Relaxed point defects in Cu2MgGeO4 (C2/c)

Each is one defect in a periodic cell, named by the atoms that it adds and removes. Nearby atoms may have rearranged, and its site needn't be the most stable one. Unless it was free, the lattice is the bulk crystal's, which may come from another functional.

Mg in place of one Cu atom (Cu23Ge12Mg13O48, charge +1), loosely relaxed in r2SCAN:
96
Lattice="2.8554 0 -9.7752 5.9166 8.9817 0.0464 5.9166 -8.9817 0.0464" pbc="T T T"
O 9.617 -3.649 -9.093
O 3.705 -0.654 -9.137
O 9.61 2.341 -9.09
O 9.618 -6.861 -8.956
O 9.6 -0.868 -8.966
O 9.608 5.12 -8.969
Cu 11.394 -3.746 -8.551
Cu 5.487 -0.797 -8.64
Cu 11.388 2.228 -8.559
Ge 8.399 -8.22 -8.518
Mg 8.417 -5.26 -8.513
Cu 5.44 -3.783 -8.47
Ge 8.414 -2.232 -8.509
Mg 8.415 0.726 -8.509
Cu 5.457 2.251 -8.519
Ge 8.416 3.76 -8.509
Mg 8.415 6.711 -8.515
Cu 11.349 -0.777 -8.427
O 7.22 -6.851 -8.063
O 7.214 -0.868 -8.039
O 7.222 5.12 -8.046
O 7.215 -3.651 -7.924
O 13.127 -0.663 -7.887
O 7.208 2.336 -7.921
O 2.963 0.658 -6.699
O 8.904 -2.346 -6.648
O 8.901 3.648 -6.647
O 8.896 -5.132 -6.523
O 8.906 0.87 -6.534
O 8.901 6.865 -6.527
Mg 7.656 -6.712 -6.08
Ge 7.702 -3.759 -6.066
Cu 10.679 -2.227 -6.108
Mg 7.737 -0.729 -6.055
Ge 7.722 2.227 -6.058
Cu 10.675 3.766 -6.104
Mg 7.704 5.259 -6.066
Ge 7.682 8.214 -6.074
Cu 4.72 -2.271 -6.015
Mg 4.726 0.803 -6.035
Cu 10.644 0.768 -5.973
Cu 4.727 3.817 -6.022
O 6.505 -5.116 -5.602
O 6.533 0.863 -5.59
O 6.509 6.848 -5.605
O 6.498 -2.335 -5.481
O 6.494 3.64 -5.481
O 12.416 0.646 -5.429
O 2.283 -0.655 -4.256
O 8.188 -3.649 -4.208
O 8.2 2.35 -4.202
O 8.199 -6.862 -4.098
O 8.188 -0.876 -4.075
O 8.179 5.123 -4.086
Cu 9.962 -3.749 -3.657
Cu 4.035 -0.813 -3.665
Cu 9.978 2.235 -3.659
Ge 6.992 -8.22 -3.618
Mg 6.993 -5.258 -3.622
Cu 4.009 -3.778 -3.579
Ge 6.989 -2.232 -3.618
Mg 7.03 0.727 -3.605
Ge 6.991 3.76 -3.618
Mg 6.986 6.711 -3.621
Cu 9.935 -0.779 -3.528
Cu 4 2.256 -3.535
O 5.812 -6.852 -3.164
O 5.793 -0.859 -3.167
O 5.793 5.118 -3.161
O 5.785 -3.646 -3.04
O 11.713 -0.656 -2.992
O 5.786 2.335 -3.039
O 7.472 -2.339 -1.761
O 1.568 0.653 -1.806
O 7.473 3.645 -1.761
O 7.472 -5.121 -1.64
O 7.467 0.865 -1.63
O 7.472 6.853 -1.64
Cu 3.337 0.767 -1.258
Mg 6.279 -6.715 -1.18
Ge 6.274 -3.76 -1.178
Cu 9.25 -2.217 -1.218
Mg 6.275 -0.728 -1.173
Ge 6.275 2.228 -1.173
Cu 9.252 3.753 -1.216
Mg 6.275 5.26 -1.177
Ge 6.276 8.214 -1.181
Cu 3.299 -2.241 -1.141
Cu 9.216 0.771 -1.087
Cu 3.299 3.782 -1.138
O 5.086 -5.125 -0.718
O 5.079 0.866 -0.716
O 5.084 6.855 -0.719
O 5.07 -2.342 -0.593
O 10.996 0.655 -0.551
O 5.07 3.648 -0.594

Mg in place of one Ge atom (Cu24Ge11Mg13O48, charge -2), relaxed in r2SCAN:
96
Lattice="2.8554 0 -9.7752 5.9166 8.9817 0.0464 5.9166 -8.9817 0.0464" pbc="T T T"
O 3.751 -0.759 -9.204
O 9.611 -3.626 -9.099
O 9.61 2.336 -9.096
O 9.675 -6.72 -9.023
O 9.607 -0.859 -8.973
O 9.606 5.109 -8.972
Cu 5.488 -0.816 -8.654
Cu 11.391 -3.767 -8.551
Mg 8.416 -8.207 -8.511
Mg 8.417 -5.294 -8.511
Cu 5.442 -3.772 -8.472
Ge 8.416 -2.223 -8.511
Mg 8.417 0.728 -8.51
Cu 5.446 2.305 -8.5
Cu 11.386 2.31 -8.526
Ge 8.416 3.76 -8.511
Mg 8.417 6.752 -8.511
Cu 11.345 -0.821 -8.371
O 7.157 -6.72 -8.001
O 7.225 -0.858 -8.049
O 7.226 5.11 -8.049
O 7.221 -3.626 -7.924
O 7.221 2.335 -7.928
O 13.081 -0.761 -7.82
O 8.907 -2.326 -6.644
O 2.969 0.638 -6.567
O 8.903 3.641 -6.644
O 8.897 -5.1 -6.509
O 8.887 0.863 -6.529
O 8.904 6.815 -6.512
Mg 7.693 -6.738 -6.1
Ge 7.704 -3.757 -6.067
Cu 10.689 -2.231 -6.093
Mg 7.695 -0.725 -6.071
Cu 4.729 0.759 -6.089
Ge 7.697 2.226 -6.07
Cu 10.684 3.771 -6.104
Mg 7.699 5.266 -6.069
Ge 7.713 8.224 -6.089
Cu 4.726 -2.237 -6.019
Cu 10.634 0.765 -5.968
Cu 4.726 3.768 -6.027
O 6.508 -5.096 -5.581
O 6.506 0.866 -5.603
O 6.515 6.83 -5.571
O 6.505 -2.326 -5.482
O 6.502 3.643 -5.484
O 12.393 0.649 -5.41
O 8.191 -3.633 -4.2
O 2.264 -0.675 -4.235
O 8.19 2.331 -4.206
O 8.174 -6.843 -4.083
O 8.179 -0.859 -4.087
O 8.181 5.103 -4.084
Cu 9.966 -3.765 -3.663
Cu 4.041 -0.77 -3.706
Cu 9.972 2.22 -3.66
Ge 6.989 -8.227 -3.624
Mg 6.989 -5.265 -3.624
Cu 4.011 -3.765 -3.585
Ge 6.989 -2.225 -3.623
Mg 6.988 0.728 -3.623
Cu 4.005 2.221 -3.587
Ge 6.989 3.751 -3.624
Mg 6.988 6.716 -3.624
Cu 9.935 -0.767 -3.54
O 5.803 -6.843 -3.164
O 5.797 -0.859 -3.16
O 5.796 5.103 -3.162
O 5.786 -3.633 -3.047
O 11.712 -0.675 -3.013
O 5.786 2.331 -3.041
O 7.471 -2.325 -1.764
O 1.583 0.649 -1.837
O 7.473 3.642 -1.763
O 7.468 -5.095 -1.667
O 7.46 6.831 -1.676
O 7.469 0.866 -1.644
Cu 3.34 0.767 -1.273
Ge 6.272 -3.757 -1.181
Cu 3.286 -2.23 -1.153
Cu 9.249 -2.235 -1.223
Mg 6.28 -0.725 -1.176
Cu 9.246 0.759 -1.156
Ge 6.278 2.226 -1.178
Cu 9.248 3.768 -1.216
Mg 6.278 5.266 -1.178
Ge 6.261 8.224 -1.159
Mg 6.281 -6.737 -1.149
Cu 3.292 3.769 -1.141
O 5.079 -5.1 -0.738
O 11.007 0.639 -0.68
O 5.088 0.863 -0.717
O 5.073 6.815 -0.736
O 5.068 -2.326 -0.602
O 5.073 3.641 -0.602

Ge in place of one Cu atom (Cu23Ge13Mg12O48, charge +1), loosely relaxed in r2SCAN:
96
Lattice="2.8554 0 -9.7752 5.9166 8.9817 0.0464 5.9166 -8.9817 0.0464" pbc="T T T"
O 9.618 -3.655 -9.096
O 3.707 -0.664 -9.146
O 9.609 2.334 -9.087
O 9.617 -6.861 -8.959
O 9.604 -0.874 -8.971
O 9.604 5.115 -8.975
Cu 5.488 -0.811 -8.648
Cu 11.389 2.219 -8.561
Ge 8.415 -8.229 -8.519
Mg 8.407 -5.266 -8.521
Cu 5.437 -3.77 -8.478
Cu 11.389 -3.762 -8.549
Ge 8.416 -2.238 -8.515
Mg 8.41 0.716 -8.515
Ge 8.413 3.756 -8.52
Mg 8.416 6.708 -8.517
Cu 11.352 -0.776 -8.433
Cu 5.434 2.23 -8.442
O 7.219 -6.863 -8.068
O 7.218 5.11 -8.05
O 7.218 -0.877 -8.05
O 7.212 -3.654 -7.931
O 13.128 -0.672 -7.893
O 7.21 2.331 -7.913
O 8.907 -2.354 -6.653
O 2.971 0.637 -6.709
O 8.907 3.652 -6.655
O 8.882 -5.137 -6.533
O 8.899 0.856 -6.535
O 8.895 6.847 -6.532
Mg 7.624 -6.714 -6.088
Ge 7.698 -3.762 -6.071
Cu 10.679 -2.235 -6.107
Mg 7.715 -0.748 -6.074
Ge 7.755 2.237 -6.069
Cu 4.729 3.762 -6.058
Cu 10.675 3.792 -6.109
Mg 7.703 5.26 -6.069
Ge 7.692 8.203 -6.079
Cu 4.718 -2.282 -6.024
Cu 10.639 0.75 -5.975
Ge 4.669 1.234 -5.664
O 6.499 -5.113 -5.604
O 6.534 0.852 -5.603
O 6.508 6.844 -5.603
O 6.498 -2.342 -5.486
O 6.507 3.631 -5.483
O 12.41 0.641 -5.435
O 2.285 -0.649 -4.266
O 8.19 -3.656 -4.212
O 8.199 2.339 -4.208
O 8.162 -6.85 -4.088
O 8.197 -0.883 -4.094
O 8.182 5.115 -4.089
Cu 4.079 -0.714 -3.775
Cu 9.963 -3.758 -3.663
Cu 9.971 2.229 -3.654
Ge 6.98 -8.221 -3.621
Mg 6.973 -5.26 -3.625
Cu 4.014 -3.778 -3.589
Ge 6.992 -2.235 -3.628
Mg 7.073 0.715 -3.584
Ge 6.995 3.76 -3.614
Mg 6.997 6.71 -3.624
Cu 9.943 -0.793 -3.542
Cu 3.975 2.252 -3.477
O 5.794 -6.86 -3.154
O 5.809 -0.849 -3.179
O 5.793 5.114 -3.168
O 5.786 -3.643 -3.043
O 11.715 -0.663 -2.997
O 5.799 2.329 -3.03
O 7.474 -2.339 -1.769
O 1.568 0.648 -1.812
O 7.48 3.644 -1.759
O 7.472 -5.122 -1.647
O 7.475 0.86 -1.618
O 7.473 6.845 -1.646
Cu 3.336 0.762 -1.258
Mg 6.285 -6.719 -1.178
Ge 6.276 -3.761 -1.182
Cu 9.25 -2.221 -1.224
Mg 6.272 -0.733 -1.178
Ge 6.282 2.224 -1.168
Cu 3.301 3.769 -1.156
Cu 9.257 3.758 -1.219
Mg 6.275 5.257 -1.182
Ge 6.28 8.208 -1.182
Cu 3.296 -2.244 -1.135
Cu 9.224 0.768 -1.078
O 5.09 -5.128 -0.726
O 5.081 0.862 -0.721
O 5.083 6.848 -0.726
O 5.073 -2.345 -0.601
O 11.003 0.65 -0.552
O 5.068 3.642 -0.601

Ge in place of one Mg atom (Cu24Ge13Mg11O48, charge +2), loosely relaxed in r2SCAN:
96
Lattice="2.8554 0 -9.7752 5.9166 8.9817 0.0464 5.9166 -8.9817 0.0464" pbc="T T T"
O 3.713 -0.596 -9.139
O 9.613 2.337 -9.094
O 9.591 -3.776 -9.031
O 9.616 -0.906 -8.979
O 9.601 5.128 -8.977
O 9.569 -6.707 -8.931
Cu 5.478 -0.764 -8.593
Cu 11.387 2.308 -8.567
Ge 8.416 -8.234 -8.511
Ge 8.417 -5.258 -8.511
Cu 5.435 -3.826 -8.515
Cu 11.399 -3.826 -8.505
Ge 8.417 -2.211 -8.509
Mg 8.417 0.727 -8.509
Cu 5.447 2.307 -8.457
Ge 8.417 3.758 -8.51
Mg 8.416 6.721 -8.51
Cu 11.355 -0.764 -8.426
O 7.264 -6.707 -8.09
O 7.242 -3.777 -7.989
O 7.216 -0.906 -8.04
O 7.232 5.128 -8.043
O 13.12 -0.595 -7.882
O 7.22 2.338 -7.926
O 8.9 -5.143 -6.675
O 8.881 -2.39 -6.666
O 2.977 0.701 -6.723
O 8.91 3.645 -6.651
O 8.892 0.852 -6.533
O 8.888 6.885 -6.54
Cu 4.76 0.796 -6.163
Cu 10.67 -2.243 -6.106
Mg 7.697 -0.721 -6.058
Ge 7.708 2.227 -6.063
Cu 4.753 3.743 -6.097
Cu 10.685 3.751 -6.115
Mg 7.713 5.264 -6.062
Ge 7.689 8.221 -6.058
Mg 7.696 -6.735 -6.032
Ge 7.677 -3.751 -6.045
Cu 4.714 -2.213 -6.033
Cu 10.634 0.766 -5.979
O 6.533 -5.134 -5.624
O 6.506 0.864 -5.609
O 6.503 6.861 -5.612
O 6.493 -2.359 -5.495
O 6.505 3.647 -5.486
O 12.415 0.667 -5.444
O 2.272 -0.641 -4.257
O 8.195 -3.675 -4.223
O 8.189 2.336 -4.206
O 8.185 -6.847 -4.082
O 8.181 -0.888 -4.086
O 8.182 5.121 -4.081
Cu 9.976 -3.777 -3.682
Cu 4.048 -0.776 -3.709
Cu 9.961 2.224 -3.666
Ge 6.989 -8.216 -3.622
Mg 6.989 -5.273 -3.623
Cu 4.002 -3.779 -3.565
Ge 6.989 -2.23 -3.622
Mg 6.988 0.727 -3.622
Cu 4.016 2.224 -3.579
Ge 6.989 3.757 -3.622
Mg 6.989 6.713 -3.622
Cu 9.928 -0.775 -3.534
O 5.793 -6.846 -3.162
O 5.796 -0.889 -3.158
O 5.795 5.122 -3.164
O 5.783 -3.676 -3.023
O 11.705 -0.641 -2.988
O 5.787 2.336 -3.039
O 1.562 0.667 -1.799
O 7.472 3.646 -1.758
O 7.484 -2.359 -1.749
O 7.443 -5.135 -1.622
O 7.47 0.864 -1.636
O 7.475 6.861 -1.633
Cu 3.341 0.767 -1.261
Mg 6.28 -6.735 -1.213
Ge 6.3 -3.751 -1.201
Cu 9.263 -2.213 -1.211
Mg 6.28 -0.721 -1.186
Ge 6.268 2.227 -1.181
Mg 6.265 5.263 -1.183
Ge 6.287 8.221 -1.188
Cu 3.306 -2.245 -1.135
Cu 9.215 0.794 -1.08
Cu 9.224 3.742 -1.147
Cu 3.29 3.75 -1.128
O 5.084 0.853 -0.711
O 5.089 6.884 -0.705
O 5.077 -5.142 -0.571
O 5.096 -2.39 -0.577
O 5.066 3.645 -0.593
O 10.998 0.7 -0.523
